Relaxed structures from a DFT study of interstitial B at the coincidence interface of tetragonal MoSi2(110) with β-Si3N4(0001)

They can include metastable forms and reference structures, such as a clean host or a free molecule. Learned potentials proposed many of the starting structures, and made any amorphous part.

A periodic cell (BMo18N32Si60), relaxed in r2SCAN with the first 23 atoms held:
111
Lattice="6.7653 3.9183 0 -6.7868 3.9183 0 -1.0811 -1.0037 25.6823" pbc="T T T"
Si 0.941 5.972 0.062
Si -1.413 4.756 0.24
Mo -3.772 3.502 0.374
Si 0.759 0.897 0.512
Mo 5.305 3.437 0.501
Si 3.086 4.744 0.546
Mo 0.748 3.453 0.586
N -0.237 2.461 22.421
N 4.633 2.502 22.407
N -4.623 2.764 22.398
Si 1.504 2.248 22.485
Si 3.913 4.116 22.478
Si 1.093 5.274 22.542
N 2.167 3.876 22.606
N -2.298 1.153 23.783
N 2.047 1.276 23.806
Si -4.085 3.576 23.821
Si -1.153 2.476 23.9
N -2.33 3.887 23.904
Si -1.728 5.633 23.895
N 0.05 5.395 23.954
Si -2.576 1.001 25.525
Si 1.743 1.267 25.553
Si -2.62 4.086 2.542
Si -0.36 0.161 2.629
Si -4.864 2.79 2.616
Si 4.169 2.761 2.632
Mo -2.607 1.49 2.703
Mo 1.916 1.465 2.695
Si -0.366 2.77 2.678
Si 1.916 4.083 2.678
Mo -0.353 5.39 2.668
Si 0.813 0.807 4.859
Si -1.462 2.112 4.91
Si 3.058 2.109 4.888
Mo -3.717 3.421 4.891
Mo 0.794 3.415 4.912
Mo 5.311 3.415 4.894
Si -1.459 4.728 4.851
Si 3.062 4.729 4.877
Si 0.782 6.024 4.871
Si -0.31 0.137 7.129
Mo -2.566 1.433 7.12
Mo 1.944 1.447 7.104
Si -4.824 2.75 7.118
Si 4.209 2.754 7.122
Si -2.582 4.047 7.135
Mo -0.322 5.369 7.105
Si -0.308 2.76 7.153
Si 1.929 4.056 7.159
Si 3.055 2.062 9.321
Mo -3.673 3.392 9.307
Mo 0.823 3.402 9.343
Mo 5.351 3.376 9.341
Si 0.838 0.778 9.388
Si -1.422 2.084 9.406
Si -1.419 4.674 9.383
Si 3.056 4.724 9.414
Si 0.833 6.009 9.369
Si 4.12 2.716 11.425
Mo -2.572 1.365 11.534
Mo 1.956 1.402 11.499
Si -0.272 0.122 11.563
Si -2.574 3.992 11.593
Mo -0.303 5.376 11.584
Si 1.923 3.992 11.858
Si -0.424 2.573 12.174
Si -4.605 2.911 12.258
B -1.258 6.235 13.112
N 2.08 3.897 13.812
Si 1.481 2.157 13.854
N -0.252 2.485 13.941
Si 3.878 4.29 13.853
Si 0.848 5.253 13.945
N -4.884 2.726 13.995
N 4.675 2.676 14.118
N -2.457 3.892 15.176
N 1.936 1.372 15.34
Si -1.349 2.507 15.273
Si -4.212 3.651 15.279
N -2.418 1.113 15.36
N -0.028 5.232 15.437
Si -1.766 5.483 15.42
Si 1.401 2.261 16.736
N -0.361 2.447 16.729
N 2.116 3.885 16.708
N 4.582 2.469 16.818
N -4.695 2.833 16.751
Si 3.872 4.1 16.757
Si 1.059 5.299 16.788
N -2.369 1.016 18.188
N 1.893 1.393 18.17
Si -1.341 2.455 18.166
Si -4.162 3.697 18.16
N -2.394 3.886 18.153
N 0.084 5.319 18.23
Si -1.678 5.504 18.215
Si 1.431 2.26 19.608
N -0.332 2.439 19.591
N 4.644 2.46 19.63
N -4.65 2.838 19.594
N 2.148 3.88 19.639
Si 3.909 4.074 19.62
Si 1.098 5.307 19.648
N -2.342 1.025 21.028
N 1.948 1.386 21.026
Si -1.301 2.453 21.038
Si -4.12 3.686 21.012
Si -1.645 5.501 21.043
N -2.358 3.88 21.075
N 0.11 5.307 21.085

A periodic cell (BMo18N32Si60), relaxed in r2SCAN with the first 23 atoms held:
111
Lattice="6.7653 3.9183 0 -6.7868 3.9183 0 -1.0811 -1.0037 25.6823" pbc="T T T"
Si 0.941 5.972 0.062
Si -1.413 4.756 0.24
Mo -3.772 3.502 0.374
Si 0.759 0.897 0.512
Mo 5.305 3.437 0.501
Si 3.086 4.744 0.546
Mo 0.748 3.453 0.586
N -0.237 2.461 22.421
N 4.633 2.502 22.407
N -4.623 2.764 22.398
Si 1.504 2.248 22.485
Si 3.913 4.116 22.478
Si 1.093 5.274 22.542
N 2.167 3.876 22.606
N -2.298 1.153 23.783
N 2.047 1.276 23.806
Si -4.085 3.576 23.821
Si -1.153 2.476 23.9
N -2.33 3.887 23.904
Si -1.728 5.633 23.895
N 0.05 5.395 23.954
Si -2.576 1.001 25.525
Si 1.743 1.267 25.553
Si -2.607 4.078 2.545
Si -0.347 0.151 2.633
Si -4.848 2.783 2.624
Si 4.184 2.752 2.637
Mo -2.593 1.481 2.708
Mo 1.93 1.457 2.703
Si -0.349 2.763 2.682
Si 1.929 4.073 2.681
Mo -0.339 5.384 2.679
Si 0.843 0.792 4.876
Si -1.432 2.097 4.912
Si 3.082 2.093 4.899
Mo -3.688 3.406 4.904
Mo 0.821 3.4 4.924
Mo 5.339 3.402 4.915
Si -1.434 4.711 4.86
Si 3.089 4.716 4.883
Si 0.806 6.009 4.876
Mo -2.53 1.422 7.132
Mo 1.993 1.42 7.135
Si -4.78 2.736 7.12
Si 4.248 2.724 7.136
Mo -0.283 5.344 7.121
Si -0.276 0.121 7.158
Si -0.265 2.739 7.171
Si -2.546 4.024 7.164
Si 1.966 4.027 7.153
Mo 0.894 3.39 9.341
Mo 5.413 3.359 9.347
Si 3.219 4.589 9.322
Si 0.796 6.046 9.305
Si 0.89 0.786 9.42
Si 3.139 2.046 9.42
Si -1.358 2.057 9.437
Mo -3.646 3.343 9.368
Si -1.387 4.659 9.418
B 2.035 5.445 10.842
Mo -2.561 1.327 11.544
Mo 2.008 1.399 11.544
Mo -0.167 5.28 11.535
Si -0.252 0.058 11.597
Si -2.506 4.001 11.603
Si 1.93 3.772 12
Si 4.472 2.518 12.225
Si -0.477 2.653 12.229
Si -4.65 3.022 12.333
Si 1.454 2.154 13.913
N 2.033 3.933 13.858
Si 3.835 4.303 13.918
Si 0.8 5.289 13.912
N -0.269 2.462 13.975
N -4.852 2.717 14.019
N 4.43 2.653 13.989
N -2.466 3.918 15.152
Si -1.369 2.536 15.293
Si -4.207 3.661 15.302
Si -1.822 5.561 15.284
N -2.434 1.141 15.385
N 1.9 1.362 15.374
N -0.08 5.315 15.391
N -0.383 2.475 16.744
N 2.076 3.906 16.7
Si 1.375 2.277 16.755
N 4.553 2.49 16.76
N -4.71 2.839 16.755
Si 3.839 4.112 16.761
Si 1.012 5.325 16.757
N -2.421 3.899 18.144
N -2.392 1.026 18.192
N 1.873 1.403 18.179
Si -1.367 2.47 18.173
Si -4.184 3.706 18.162
N 0.057 5.338 18.21
Si -1.707 5.522 18.168
Si 1.414 2.269 19.614
N -0.349 2.449 19.594
N 4.627 2.464 19.609
N -4.669 2.845 19.594
N 2.129 3.888 19.636
Si 3.892 4.079 19.619
Si 1.076 5.315 19.632
N -2.35 1.026 21.03
N 1.94 1.389 21.026
Si -1.311 2.457 21.041
Si -4.13 3.688 21.009
Si -1.655 5.506 21.028
N -2.368 3.884 21.073
N 0.101 5.312 21.082

A periodic cell (BMo18N32Si60), relaxed in r2SCAN with the first 23 atoms held:
111
Lattice="6.7653 3.9183 0 -6.7868 3.9183 0 -1.0811 -1.0037 25.6823" pbc="T T T"
Si 0.941 5.972 0.062
Si -1.413 4.756 0.24
Mo -3.772 3.502 0.374
Si 0.759 0.897 0.512
Mo 5.305 3.437 0.501
Si 3.086 4.744 0.546
Mo 0.748 3.453 0.586
N -0.237 2.461 22.421
N 4.633 2.502 22.407
N -4.623 2.764 22.398
Si 1.504 2.248 22.485
Si 3.913 4.116 22.478
Si 1.093 5.274 22.542
N 2.167 3.876 22.606
N -2.298 1.153 23.783
N 2.047 1.276 23.806
Si -4.085 3.576 23.821
Si -1.153 2.476 23.9
N -2.33 3.887 23.904
Si -1.728 5.633 23.895
N 0.05 5.395 23.954
Si -2.576 1.001 25.525
Si 1.743 1.267 25.553
Si -2.607 4.062 2.542
Si -0.346 0.134 2.63
Si 4.184 2.734 2.629
Si -4.849 2.766 2.619
Mo 1.93 1.441 2.698
Mo -2.592 1.464 2.704
Si -0.35 2.744 2.678
Si 1.931 4.055 2.679
Mo -0.34 5.367 2.669
Si -1.431 4.679 4.849
Si 0.842 0.758 4.867
Si -1.433 2.062 4.91
Si 3.085 2.061 4.893
Mo -3.69 3.373 4.888
Mo 0.822 3.369 4.915
Mo 5.339 3.367 4.901
Si 3.089 4.682 4.878
Si 0.808 5.976 4.87
Si -0.277 0.066 7.146
Mo -2.532 1.375 7.12
Mo 1.993 1.371 7.113
Si -4.784 2.683 7.117
Si 4.247 2.686 7.13
Si -2.535 3.984 7.12
Mo -0.278 5.289 7.107
Si -0.261 2.682 7.154
Si 1.974 3.98 7.159
Mo -3.631 3.306 9.329
Mo 0.886 3.299 9.345
Mo 5.411 3.289 9.318
Si 0.842 5.906 9.346
Si 0.878 0.706 9.393
Si -1.361 1.993 9.393
Si 3.144 1.989 9.381
Si -1.383 4.596 9.405
Si 3.153 4.565 9.395
Si -4.684 2.447 11.422
Mo -2.49 1.248 11.513
Mo -0.204 5.234 11.524
Si -0.283 -0.031 11.585
Mo 2.004 1.259 11.584
Si -2.505 3.913 11.601
Si 2.038 3.852 11.863
Si 4.449 2.508 12.195
Si -0.485 2.646 12.226
B -4.954 3.878 13.089
N 2.072 4.005 13.805
Si 0.819 5.357 13.844
Si 1.507 2.251 13.93
Si 3.885 4.331 13.877
N -0.221 2.48 13.974
N 4.429 2.657 13.974
N -4.956 2.944 14.087
N -2.426 3.95 15.175
Si -1.331 2.558 15.29
Si -1.778 5.599 15.272
N -2.412 1.172 15.366
N 1.967 1.463 15.407
Si -4.155 3.758 15.403
N -0.031 5.358 15.363
N 2.103 3.959 16.707
Si 3.868 4.147 16.749
Si 1.033 5.368 16.75
Si 1.402 2.339 16.782
N -0.358 2.509 16.751
N 4.591 2.526 16.751
N -4.684 2.884 16.789
N -2.373 1.054 18.19
N 1.894 1.44 18.194
Si -1.35 2.499 18.177
Si -4.163 3.743 18.198
N -2.403 3.931 18.154
N 0.075 5.368 18.202
Si -1.686 5.555 18.163
Si 1.423 2.293 19.628
N -0.339 2.47 19.601
N 4.639 2.486 19.606
N -4.66 2.864 19.605
N 2.14 3.91 19.638
Si 3.904 4.1 19.615
Si 1.085 5.334 19.632
N -2.345 1.036 21.032
N 1.947 1.4 21.029
Si -1.308 2.467 21.044
Si -4.124 3.698 21.023
Si -1.65 5.517 21.025
N -2.364 3.894 21.075
N 0.105 5.321 21.076

A periodic cell (BMo18N32Si60), relaxed in r2SCAN with the first 23 atoms held:
111
Lattice="6.7653 3.9183 0 -6.7868 3.9183 0 -1.0811 -1.0037 25.6823" pbc="T T T"
Si 0.941 5.972 0.062
Si -1.413 4.756 0.24
Mo -3.772 3.502 0.374
Si 0.759 0.897 0.512
Mo 5.305 3.437 0.501
Si 3.086 4.744 0.546
Mo 0.748 3.453 0.586
N -0.237 2.461 22.421
N 4.633 2.502 22.407
N -4.623 2.764 22.398
Si 1.504 2.248 22.485
Si 3.913 4.116 22.478
Si 1.093 5.274 22.542
N 2.167 3.876 22.606
N -2.298 1.153 23.783
N 2.047 1.276 23.806
Si -4.085 3.576 23.821
Si -1.153 2.476 23.9
N -2.33 3.887 23.904
Si -1.728 5.633 23.895
N 0.05 5.395 23.954
Si -2.576 1.001 25.525
Si 1.743 1.267 25.553
Si -2.618 4.065 2.548
Si -0.358 0.139 2.638
Si 4.174 2.74 2.638
Si -4.86 2.769 2.624
Mo 1.917 1.444 2.709
Mo -2.605 1.467 2.714
Si -0.36 2.748 2.683
Si 1.919 4.059 2.686
Mo -0.351 5.369 2.679
Si 0.823 0.767 4.885
Si -1.454 2.069 4.924
Si 3.064 2.069 4.91
Mo -3.711 3.382 4.901
Mo 0.802 3.375 4.929
Mo 5.319 3.375 4.919
Si -1.452 4.688 4.856
Si 3.07 4.69 4.89
Si 0.787 5.985 4.879
Mo -2.559 1.389 7.142
Mo 1.965 1.383 7.146
Si -4.81 2.699 7.123
Si -2.568 4.002 7.128
Mo -0.316 5.31 7.12
Si -0.309 0.083 7.175
Si -0.286 2.698 7.166
Si 4.214 2.702 7.159
Si 1.944 3.988 7.173
Si 0.785 5.901 9.308
Si 0.848 0.735 9.432
Si -1.398 2.023 9.408
Mo -3.651 3.314 9.353
Mo 0.856 3.315 9.365
Mo 5.362 3.332 9.377
Si -1.415 4.621 9.395
Si 3.105 4.604 9.419
Si 3.101 2.007 9.476
Si -4.913 2.59 11.338
Mo -0.246 5.264 11.529
Si -0.328 0.061 11.626
Mo 1.984 1.259 11.625
Mo -2.59 1.382 11.599
Si -2.492 3.986 11.608
Si 1.98 3.834 11.828
Si 4.37 2.483 12.195
Si -0.387 2.636 12.195
B -3.588 2.593 13.024
N 2.062 3.992 13.81
Si 0.879 5.38 13.819
Si 1.484 2.269 13.913
Si 3.856 4.315 13.914
N -0.236 2.501 13.969
N 4.435 2.673 13.971
N -4.587 2.769 13.999
N -2.381 3.979 15.182
Si -1.314 2.562 15.294
Si -4.12 3.769 15.346
N 0.024 5.457 15.328
Si -1.734 5.627 15.26
N -2.374 1.159 15.375
N 1.938 1.43 15.364
N -0.339 2.519 16.749
N 4.611 2.527 16.745
N 2.124 3.955 16.687
Si 1.071 5.388 16.73
Si 1.417 2.33 16.761
N -4.653 2.902 16.753
Si 3.891 4.146 16.754
N -2.382 3.934 18.149
N -2.357 1.057 18.191
N 1.911 1.443 18.178
Si -1.333 2.503 18.176
Si -4.143 3.747 18.178
N 0.1 5.376 18.18
Si -1.664 5.556 18.156
Si 1.436 2.293 19.619
N -0.326 2.471 19.599
N 4.654 2.486 19.599
N -4.646 2.868 19.59
N 2.152 3.911 19.629
Si 3.916 4.1 19.614
Si 1.099 5.337 19.622
N -2.339 1.035 21.031
N 1.952 1.401 21.024
Si -1.302 2.467 21.042
Si -4.119 3.697 21.018
Si -1.644 5.518 21.023
N -2.358 3.894 21.071
N 0.113 5.323 21.067

A periodic cell (BMo18N32Si60), relaxed in r2SCAN with the first 23 atoms held:
111
Lattice="6.7653 3.9183 0 -6.7868 3.9183 0 -1.0811 -1.0037 25.6823" pbc="T T T"
Si 0.941 5.972 0.062
Si -1.413 4.756 0.24
Mo -3.772 3.502 0.374
Si 0.759 0.897 0.512
Mo 5.305 3.437 0.501
Si 3.086 4.744 0.546
Mo 0.748 3.453 0.586
N -0.237 2.461 22.421
N 4.633 2.502 22.407
N -4.623 2.764 22.398
Si 1.504 2.248 22.485
Si 3.913 4.116 22.478
Si 1.093 5.274 22.542
N 2.167 3.876 22.606
N -2.298 1.153 23.783
N 2.047 1.276 23.806
Si -4.085 3.576 23.821
Si -1.153 2.476 23.9
N -2.33 3.887 23.904
Si -1.728 5.633 23.895
N 0.05 5.395 23.954
Si -2.576 1.001 25.525
Si 1.743 1.267 25.553
Si -0.369 0.178 2.636
Si -4.869 2.808 2.634
Si 4.163 2.781 2.642
Si -2.628 4.102 2.554
Mo -2.616 1.507 2.717
Mo 1.909 1.482 2.708
Si -0.372 2.792 2.689
Si 1.906 4.102 2.687
Mo -0.36 5.407 2.691
Si 0.802 0.84 4.874
Si -1.477 2.148 4.926
Si 3.046 2.141 4.904
Mo 0.782 3.449 4.935
Mo 5.3 3.449 4.916
Mo -3.73 3.455 4.924
Si -1.469 4.763 4.882
Si 3.048 4.767 4.895
Si 0.768 6.055 4.902
Si -0.321 0.183 7.133
Mo 1.926 1.496 7.137
Si 4.2 2.808 7.132
Mo -2.584 1.488 7.157
Si -4.843 2.796 7.164
Si -0.32 2.815 7.174
Si -2.596 4.095 7.178
Si 1.905 4.103 7.188
Mo -0.335 5.414 7.158
Si 3.028 2.106 9.307
Mo 5.356 3.453 9.344
Si 0.83 0.846 9.41
Si -1.427 2.147 9.41
Mo -3.693 3.462 9.386
Mo 0.799 3.474 9.411
Si 3.024 4.801 9.401
Si -1.43 4.754 9.48
Si 0.777 6.059 9.521
Si 4.026 2.956 11.27
Mo -2.583 1.42 11.518
Si -0.244 0.189 11.572
Mo 2.019 1.476 11.57
Si -2.548 3.871 11.658
Si 1.844 4.124 11.832
Mo -0.51 5.508 11.806
Si -0.429 2.572 12.23
Si -4.773 2.871 12.208
B -2.786 5.535 12.777
N 2.13 3.898 13.803
Si 3.957 4.206 13.768
N -2.178 6.307 13.849
Si 1.508 2.179 13.882
N -0.214 2.47 13.973
N -4.879 2.752 13.983
Si 0.924 5.242 13.969
N -2.429 3.812 15.181
N -2.321 0.97 15.296
N 1.972 1.359 15.343
Si -1.326 2.43 15.274
Si -4.189 3.632 15.275
Si -1.721 5.415 15.316
N 0.003 5.216 15.419
Si 1.419 2.232 16.739
N -0.344 2.403 16.73
N -4.672 2.804 16.741
N 2.135 3.856 16.695
Si 3.901 4.033 16.718
N -2.176 6.329 16.731
Si 1.08 5.273 16.785
N -2.381 3.852 18.143
N -2.356 0.973 18.152
N 1.912 1.369 18.172
Si -1.331 2.419 18.159
Si -4.145 3.671 18.157
N 0.096 5.297 18.215
Si -1.668 5.473 18.172
Si 1.437 2.242 19.606
N -0.327 2.415 19.586
N 4.649 2.438 19.593
N -4.643 2.821 19.591
N 2.151 3.864 19.629
Si 3.913 4.053 19.601
Si 1.101 5.291 19.644
N -2.341 1.011 21.013
N 1.951 1.378 21.026
Si -1.299 2.443 21.034
Si -4.117 3.677 21.01
Si -1.647 5.497 21.032
N -2.355 3.872 21.067
N 0.111 5.302 21.079

A slab (BMo18N32Si60), relaxed in r2SCAN with the first 23 atoms held:
111
Lattice="6.7653 3.9183 0 -6.7868 3.9183 0 0 0 36.77" pbc="T T F"
N -0.237 2.461 15.292
N -4.623 2.764 15.269
Si 3.913 4.116 15.349
N -2.154 6.42 15.278
Si 1.504 2.248 15.356
Si 1.093 5.274 15.412
N 2.167 3.876 15.477
N 2.047 1.276 16.677
Si -4.085 3.576 16.692
N 4.467 5.071 16.654
Si -1.153 2.476 16.771
N -2.33 3.887 16.775
N 0.05 5.395 16.824
Si -1.728 5.633 16.766
Si 1.743 1.267 18.424
Si 4.189 4.919 18.395
Si -0.14 4.968 18.615
Si -2.494 3.752 18.793
Mo 1.912 6.416 18.927
Mo -0.333 2.449 19.139
Si 2.005 3.74 19.099
Si 6.443 3.812 19.066
Mo -2.563 6.351 19.054
N 1.41 4.075 6.317
B 2.624 4.923 6.4
Si 1.079 2.269 6.529
N -0.642 1.893 6.683
Si 4.909 4.378 6.715
N 2.091 6.329 6.774
N -1.153 6.594 6.794
Si 0.489 5.637 6.867
N 1.855 1.389 7.969
Si -4.18 3.639 7.997
N -2.434 3.921 7.955
Si -1.384 2.484 8.172
Si -1.662 5.518 8.18
N 4.456 4.937 8.304
N -0.009 5.099 8.394
Si 1.424 2.234 9.504
N -4.667 2.843 9.523
N 2.155 3.845 9.536
N -0.329 2.462 9.565
Si 3.89 4.044 9.627
N -2.196 6.351 9.596
Si 1.119 5.259 9.652
N 1.909 1.379 10.962
Si -1.316 2.432 11.017
Si -4.141 3.686 10.972
N -2.369 3.861 10.97
N 4.415 4.908 11.044
Si -1.648 5.479 11.028
N 0.121 5.318 11.08
Si 1.449 2.246 12.437
N -0.315 2.42 12.44
N -4.63 2.838 12.426
N 2.163 3.87 12.481
Si 3.925 4.058 12.481
Si 1.115 5.305 12.509
N -2.129 6.356 12.452
N 1.953 1.383 13.872
Si -1.288 2.445 13.899
Si -4.113 3.68 13.868
N -2.348 3.873 13.921
N 4.433 4.931 13.888
N 0.12 5.309 13.941
Si -1.641 5.5 13.9
Si -3.728 3.094 21.124
Si 3.069 1.777 21.21
Si 5.296 3.089 21.207
Si 0.798 5.722 21.202
Mo 0.807 0.473 21.291
Si -1.467 1.788 21.253
Si 0.805 3.096 21.255
Mo -1.461 4.401 21.275
Mo 3.047 4.417 21.296
Si 1.934 1.135 23.497
Mo -0.326 2.441 23.529
Mo 4.189 2.445 23.522
Si -2.577 3.757 23.455
Si 1.942 3.759 23.473
Si 6.459 3.754 23.468
Si -0.344 5.05 23.478
Si 4.179 5.055 23.509
Mo 1.926 6.365 23.515
Si -3.718 3.095 25.745
Si 0.804 5.715 25.747
Mo 0.812 0.486 25.767
Si -1.443 1.796 25.76
Si 3.075 1.795 25.755
Si 0.801 3.096 25.758
Si 5.318 3.093 25.753
Mo -1.456 4.404 25.764
Mo 3.06 4.403 25.769
Si 1.925 1.129 28.037
Mo -0.322 2.445 28.01
Mo 4.195 2.444 28.009
Si -2.569 3.76 28.038
Si 1.948 3.76 28.042
Si 6.466 3.76 28.04
Si -0.345 5.047 28.035
Si 4.172 5.048 28.038
Mo 1.926 6.363 28.006
Mo 0.813 0.485 30.199
Mo -1.457 4.404 30.199
Mo 3.06 4.404 30.2
Si -1.428 1.812 30.274
Si 3.09 1.811 30.273
Si -3.735 3.077 30.273
Si 0.782 3.077 30.276
Si 5.299 3.077 30.274
Si 0.82 5.73 30.27

A slab (BMo18N32Si60), relaxed in r2SCAN with the first 23 atoms held:
111
Lattice="6.7653 3.9183 0 -6.7868 3.9183 0 0 0 36.77" pbc="T T F"
N -0.237 2.461 15.292
N -4.623 2.764 15.269
Si 3.913 4.116 15.349
N -2.154 6.42 15.278
Si 1.504 2.248 15.356
Si 1.093 5.274 15.412
N 2.167 3.876 15.477
N 2.047 1.276 16.677
Si -4.085 3.576 16.692
N 4.467 5.071 16.654
Si -1.153 2.476 16.771
N -2.33 3.887 16.775
N 0.05 5.395 16.824
Si -1.728 5.633 16.766
Si 1.743 1.267 18.424
Si 4.189 4.919 18.395
Si -0.14 4.968 18.615
Si -2.494 3.752 18.793
Mo 1.912 6.416 18.927
Mo -0.333 2.449 19.139
Si 2.005 3.74 19.099
Si 6.443 3.812 19.066
Mo -2.563 6.351 19.054
N 2.169 3.866 6.499
N -0.301 2.463 6.7
N -4.592 2.794 6.7
N -2.16 6.348 6.704
Si 1.282 2.416 6.936
Si 3.868 3.821 6.936
Si 1.354 5.357 6.942
Si -1.312 2.445 8.046
Si -4.104 3.681 8.045
Si -1.639 5.479 8.049
N 1.977 1.415 8.138
N -2.353 3.868 8.073
N 4.381 4.924 8.138
N 0.142 5.255 8.146
N 2.169 3.866 9.544
Si 1.424 2.24 9.604
N -0.336 2.396 9.563
N -4.634 2.861 9.564
Si 3.951 4.033 9.605
Si 1.13 5.324 9.615
N -2.081 6.352 9.566
N 1.94 1.386 11.025
Si -1.309 2.441 11.002
Si -4.111 3.686 10.998
N -2.352 3.87 11.017
N 4.431 4.909 11.023
N 0.135 5.306 11.041
Si -1.632 5.486 11.004
N -0.31 2.424 12.444
N -4.625 2.833 12.44
N -2.109 6.363 12.444
Si 1.453 2.25 12.467
N 2.172 3.87 12.489
Si 3.936 4.058 12.466
Si 1.123 5.3 12.491
N 1.958 1.383 13.893
Si -1.289 2.447 13.892
Si -4.109 3.679 13.872
N -2.347 3.876 13.938
N 4.435 4.931 13.885
N 0.124 5.307 13.933
Si -1.637 5.502 13.889
Si -3.727 3.095 21.123
Si 5.297 3.09 21.208
Si -3.718 5.694 21.21
Si 0.799 5.722 21.2
Mo 0.808 0.474 21.289
Si -1.466 1.788 21.255
Si 0.807 3.095 21.254
Mo -1.46 4.401 21.269
Mo 3.049 4.417 21.294
Si 1.935 1.134 23.498
Mo -0.325 2.44 23.524
Mo 4.19 2.444 23.517
Si -2.577 3.756 23.453
Si 1.943 3.758 23.474
Si 6.459 3.753 23.469
Si -0.342 5.05 23.476
Si 4.18 5.054 23.51
Mo 1.927 6.365 23.507
Si -3.72 3.091 25.742
Si 0.807 5.716 25.744
Mo 0.81 0.48 25.763
Si -1.442 1.795 25.761
Si 3.074 1.794 25.756
Si 0.802 3.095 25.76
Si 5.318 3.092 25.754
Mo -1.456 4.403 25.754
Mo 3.063 4.406 25.765
Si 1.92 1.131 28.038
Mo -0.312 2.446 28
Mo 4.187 2.44 27.999
Si -2.585 3.758 28.01
Si 1.955 3.754 28.042
Si -0.328 5.047 28.008
Mo 1.927 6.361 28.006
Si 6.459 3.756 28.056
Si 4.181 5.049 28.055
Mo -1.456 4.402 30.142
Mo 0.727 0.468 30.245
Mo 3.148 4.417 30.245
Si -1.469 2.024 30.295
Si -3.785 3.132 30.284
Si 0.821 3.15 30.265
Si -3.733 5.654 30.263
Si 0.871 5.672 30.282
Si -1.444 6.781 30.294
B 5.32 4.402 31.343

A slab (BMo18N32Si60), relaxed in r2SCAN with the first 23 atoms held:
111
Lattice="6.7653 3.9183 0 -6.7868 3.9183 0 0 0 36.77" pbc="T T F"
N -0.237 2.461 15.292
N -4.623 2.764 15.269
Si 3.913 4.116 15.349
N -2.154 6.42 15.278
Si 1.504 2.248 15.356
Si 1.093 5.274 15.412
N 2.167 3.876 15.477
N 2.047 1.276 16.677
Si -4.085 3.576 16.692
N 4.467 5.071 16.654
Si -1.153 2.476 16.771
N -2.33 3.887 16.775
N 0.05 5.395 16.824
Si -1.728 5.633 16.766
Si 1.743 1.267 18.424
Si 4.189 4.919 18.395
Si -0.14 4.968 18.615
Si -2.494 3.752 18.793
Mo 1.912 6.416 18.927
Mo -0.333 2.449 19.139
Si 2.005 3.74 19.099
Si 6.443 3.812 19.066
Mo -2.563 6.351 19.054
N 2.572 3.819 6.18
Si 1.654 5.277 6.27
Si 1.549 2.261 6.593
N -4.564 2.817 6.617
N -2.02 6.219 6.751
N -0.065 2.946 6.946
Si 4.124 3.757 6.866
B 0.176 4.35 7.13
Si -4.161 3.637 8.011
N 1.947 1.386 8.071
N -2.426 3.814 8.132
N 4.545 4.889 8.092
Si -1.298 2.495 8.167
Si -1.768 5.437 8.204
N -0.082 5.081 8.345
Si 1.436 2.238 9.537
N -4.692 2.84 9.525
N 2.165 3.879 9.453
N -0.323 2.38 9.611
Si 3.932 4.056 9.586
Si 1.083 5.295 9.592
N -2.182 6.353 9.633
N 1.932 1.387 10.987
Si -1.315 2.436 11.033
Si -4.138 3.678 10.969
N -2.367 3.86 11.013
N 4.411 4.916 11.011
Si -1.646 5.478 11.043
N 0.123 5.311 11.059
Si 1.452 2.243 12.447
N -4.632 2.837 12.428
N -0.314 2.414 12.455
N 2.163 3.868 12.464
Si 3.924 4.056 12.463
Si 1.115 5.304 12.491
N -2.116 6.365 12.464
N 1.957 1.383 13.881
Si -1.292 2.445 13.902
Si -4.112 3.679 13.866
N -2.348 3.875 13.935
N 4.426 4.932 13.88
N 0.124 5.305 13.936
Si -1.636 5.5 13.902
Si -3.728 3.094 21.124
Si 5.297 3.089 21.207
Si -3.718 5.695 21.209
Si 0.798 5.722 21.201
Mo 0.807 0.473 21.291
Si -1.466 1.788 21.253
Si 0.805 3.095 21.255
Mo -1.461 4.4 21.274
Mo 3.048 4.416 21.296
Si 1.934 1.135 23.497
Mo -0.326 2.44 23.528
Mo 4.189 2.444 23.522
Si -2.577 3.757 23.455
Si 1.942 3.759 23.473
Si 6.459 3.754 23.468
Si -0.344 5.05 23.478
Si 4.179 5.055 23.509
Mo 1.926 6.365 23.515
Si -3.718 3.095 25.745
Si 0.804 5.714 25.747
Mo 0.812 0.485 25.767
Si -1.443 1.796 25.76
Si 3.075 1.795 25.755
Si 0.801 3.096 25.758
Si 5.318 3.092 25.753
Mo -1.456 4.404 25.764
Mo 3.06 4.403 25.769
Si 1.925 1.128 28.037
Mo -0.322 2.444 28.009
Mo 4.196 2.443 28.009
Si -2.569 3.759 28.037
Si 1.949 3.76 28.041
Si 6.466 3.759 28.039
Si -0.345 5.047 28.035
Si 4.172 5.047 28.038
Mo 1.926 6.362 28.006
Mo 0.812 0.484 30.199
Mo -1.457 4.403 30.199
Mo 3.06 4.403 30.2
Si -1.428 1.811 30.274
Si 3.09 1.81 30.273
Si -3.735 3.076 30.272
Si 0.782 3.076 30.275
Si 5.3 3.076 30.274
Si 0.82 5.729 30.27
